Relaxed structures: P63/mmc TaS2(0001) on P4/nmm InBi(001)

15 cells of TaS2(0001) on 6 of InBi(001), with [11-20] along [100]; the film is strained by +1.5% and −2.3% in the plane and +0.2% along its normal. The learned potential PET-MAD placed the film on the substrate, for up to three pairs of terminations. DFT then relaxed up to 6 Å on each side of the interface, with the rest of the substrate held and the rest of the film rigid, and the same atoms of each slab alone.

The interface (36 Bi, 36 In, 60 S and 30 Ta atoms), relaxed in r2SCAN+rVV10:
162
Lattice="-9.7347 0 0 -4.8673 -14.602 0 0 0 40.32" pbc="T T F"
Bi -9.722 -12.161 7.301
Bi -4.854 -12.161 7.301
Bi -9.722 -7.294 7.301
Bi -4.854 -7.294 7.301
Bi -9.721 -2.426 7.301
Bi -4.854 -2.426 7.301
In -9.732 -14.597 9.09
In -4.865 -14.597 9.09
In -12.155 -12.165 9.087
In -7.288 -12.165 9.087
In -9.732 -9.73 9.09
In -4.865 -9.73 9.09
In -12.155 -7.297 9.087
In -7.288 -7.297 9.087
In -9.732 -4.862 9.09
In -4.865 -4.862 9.09
In -7.288 -2.43 9.087
In -2.421 -2.43 9.087
Bi -12.169 -14.598 10.972
Bi -7.302 -14.598 10.972
Bi -12.169 -9.731 10.972
Bi -7.302 -9.731 10.972
Bi -7.302 -4.864 10.972
Bi -2.435 -4.864 10.972
Bi -9.735 -12.168 12.296
Bi -4.867 -12.168 12.296
Bi -9.735 -7.301 12.296
Bi -4.867 -7.301 12.296
Bi -9.735 -2.434 12.296
Bi -4.867 -2.434 12.296
In -12.168 -12.168 14.194
In -7.301 -12.168 14.194
In -9.735 -9.735 14.194
In -4.867 -9.735 14.194
In -7.301 -7.301 14.194
In -2.434 -7.301 14.194
In -9.735 -4.867 14.194
In -4.867 -4.867 14.194
In -7.301 -2.434 14.194
In -2.434 -2.434 14.194
In -4.867 0 14.194
In 0 0 14.194
Bi -12.168 -9.735 16.091
Bi -7.301 -9.735 16.091
Bi -7.301 -4.867 16.091
Bi -2.434 -4.867 16.091
Bi -7.301 0 16.091
Bi -2.434 0 16.091
Bi -9.762 -12.164 17.347
Bi -4.841 -12.16 17.315
Bi -9.71 -2.442 17.299
Bi -4.899 -2.429 17.323
Bi -9.732 -7.312 17.4
Bi -4.865 -7.296 17.394
In -7.294 -12.17 19.223
In -2.427 -2.42 19.195
In -9.694 -0.01 19.233
In -12.177 -12.16 19.319
In -9.747 -9.741 19.325
In -4.849 -9.742 19.296
In -9.715 -4.852 19.29
In -4.887 -4.851 19.307
In -7.308 -2.457 19.297
In -4.907 -0.008 19.279
In -7.3 -7.326 19.363
In -2.435 -7.27 19.362
Bi -2.42 -0.001 21.036
Bi -7.287 -9.809 21.128
Bi -2.43 -4.769 21.107
Bi -7.316 -0.017 21.134
Bi -12.175 -9.727 21.168
Bi -7.306 -4.873 21.168
S -12.273 -11.728 23.906
S -9.023 -11.703 23.922
S -5.79 -11.709 23.918
S -4.164 -8.814 23.948
S -9.029 -5.877 23.949
S -10.652 -2.961 23.922
S -4.159 -2.963 23.922
S -7.407 -2.946 23.927
S -10.646 -8.808 23.959
S -7.408 -8.779 24.01
S -5.782 -5.881 23.951
S -2.537 -5.903 23.971
S -9.037 -0.047 23.965
S -5.773 -0.046 23.975
S -2.539 -0.044 24.027
Ta -12.277 -13.602 25.514
Ta -9.04 -13.597 25.527
Ta -5.765 -13.599 25.526
Ta -10.665 -10.769 25.504
Ta -7.399 -10.763 25.521
Ta -4.15 -10.769 25.499
Ta -12.28 -7.819 25.521
Ta -9.052 -7.788 25.534
Ta -5.754 -7.796 25.532
Ta -10.654 -4.879 25.512
Ta -7.403 -4.86 25.513
Ta -4.154 -4.884 25.51
Ta -9.034 -1.999 25.509
Ta -5.779 -2.005 25.509
Ta -2.534 -2.02 25.516
S -9.023 -0.057 27.047
S -5.787 -0.057 27.044
S -2.538 -0.052 27.048
S -12.275 -11.722 27.077
S -9.031 -11.702 27.078
S -5.78 -11.707 27.079
S -10.652 -8.826 27.06
S -7.406 -8.802 27.06
S -4.159 -8.832 27.062
S -9.022 -5.869 27.063
S -5.789 -5.874 27.06
S -2.538 -5.889 27.062
S -10.647 -2.965 27.072
S -7.407 -2.954 27.069
S -4.164 -2.968 27.069
S -13.885 -12.758 30.033
S -10.64 -12.758 30.033
S -7.395 -12.758 30.033
S -12.262 -9.837 30.033
S -9.018 -9.837 30.033
S -5.773 -9.837 30.033
S -10.64 -6.917 30.033
S -7.395 -6.917 30.033
S -4.15 -6.917 30.033
S -9.017 -3.996 30.033
S -5.773 -3.996 30.033
S -2.528 -3.996 30.033
S -7.395 -1.076 30.033
S -4.15 -1.076 30.033
S -0.905 -1.076 30.033
Ta -12.265 -13.745 31.582
Ta -9.02 -13.745 31.582
Ta -5.775 -13.745 31.582
Ta -10.642 -10.825 31.582
Ta -7.397 -10.825 31.582
Ta -4.152 -10.825 31.582
Ta -12.265 -7.905 31.582
Ta -9.02 -7.905 31.582
Ta -5.775 -7.905 31.582
Ta -10.642 -4.984 31.582
Ta -7.397 -4.984 31.582
Ta -4.152 -4.984 31.582
Ta -9.02 -2.064 31.582
Ta -5.775 -2.064 31.582
Ta -2.53 -2.064 31.582
S -13.886 -12.757 33.147
S -10.641 -12.757 33.147
S -7.396 -12.757 33.147
S -12.263 -9.836 33.147
S -9.018 -9.836 33.147
S -5.774 -9.836 33.147
S -10.641 -6.916 33.147
S -7.396 -6.916 33.147
S -4.151 -6.916 33.147
S -9.018 -3.996 33.147
S -5.774 -3.996 33.147
S -2.529 -3.996 33.147
S -7.396 -1.075 33.147
S -4.151 -1.075 33.147
S -0.906 -1.075 33.147

The strained slab of P63/mmc TaS2(0001) alone (60 S and 30 Ta atoms), relaxed in r2SCAN+rVV10:
90
Lattice="-9.7347 0 0 -4.8673 -14.602 0 0 0 22.4" pbc="T T F"
S -12.275 -11.737 6.592
S -9.031 -11.737 6.592
S -5.786 -11.737 6.592
S -10.653 -8.817 6.592
S -7.408 -8.817 6.592
S -4.163 -8.817 6.592
S -9.031 -5.896 6.592
S -5.786 -5.896 6.592
S -2.541 -5.896 6.592
S -10.653 -2.976 6.592
S -7.408 -2.976 6.592
S -4.163 -2.976 6.592
S -9.031 -0.056 6.592
S -5.786 -0.056 6.592
S -2.541 -0.056 6.592
Ta -12.273 -13.662 8.153
Ta -9.028 -13.662 8.153
Ta -5.783 -13.662 8.153
Ta -10.651 -10.742 8.153
Ta -7.406 -10.742 8.153
Ta -4.161 -10.742 8.153
Ta -12.273 -7.822 8.153
Ta -9.028 -7.822 8.153
Ta -5.783 -7.822 8.153
Ta -10.651 -4.901 8.153
Ta -7.406 -4.901 8.153
Ta -4.161 -4.901 8.153
Ta -9.028 -1.981 8.153
Ta -5.783 -1.981 8.153
Ta -2.538 -1.981 8.153
S -12.277 -11.738 9.706
S -9.032 -11.738 9.706
S -5.787 -11.738 9.706
S -10.654 -8.818 9.706
S -7.409 -8.818 9.706
S -4.164 -8.818 9.706
S -9.032 -5.898 9.706
S -5.787 -5.898 9.706
S -2.542 -5.898 9.706
S -10.654 -2.977 9.706
S -7.409 -2.977 9.706
S -4.164 -2.977 9.706
S -9.032 -0.057 9.706
S -5.787 -0.057 9.706
S -2.542 -0.057 9.706
S -13.9 -12.741 12.694
S -10.655 -12.741 12.694
S -7.41 -12.741 12.694
S -12.277 -9.821 12.694
S -9.033 -9.821 12.694
S -5.788 -9.821 12.694
S -10.655 -6.9 12.694
S -7.41 -6.9 12.694
S -4.165 -6.9 12.694
S -9.033 -3.98 12.694
S -5.788 -3.98 12.694
S -2.543 -3.98 12.694
S -7.41 -1.06 12.694
S -4.165 -1.06 12.694
S -0.92 -1.06 12.694
Ta -12.28 -13.729 14.244
Ta -9.035 -13.729 14.244
Ta -5.79 -13.729 14.244
Ta -10.657 -10.809 14.244
Ta -7.412 -10.809 14.244
Ta -4.167 -10.809 14.244
Ta -12.28 -7.888 14.244
Ta -9.035 -7.888 14.244
Ta -5.79 -7.888 14.244
Ta -10.657 -4.968 14.244
Ta -7.412 -4.968 14.244
Ta -4.167 -4.968 14.244
Ta -9.035 -2.047 14.244
Ta -5.79 -2.047 14.244
Ta -2.545 -2.047 14.244
S -13.901 -12.74 15.808
S -10.656 -12.74 15.808
S -7.411 -12.74 15.808
S -12.278 -9.82 15.808
S -9.033 -9.82 15.808
S -5.788 -9.82 15.808
S -10.656 -6.899 15.808
S -7.411 -6.899 15.808
S -4.166 -6.899 15.808
S -9.033 -3.979 15.808
S -5.788 -3.979 15.808
S -2.544 -3.979 15.808
S -7.411 -1.059 15.808
S -4.166 -1.059 15.808
S -0.921 -1.059 15.808
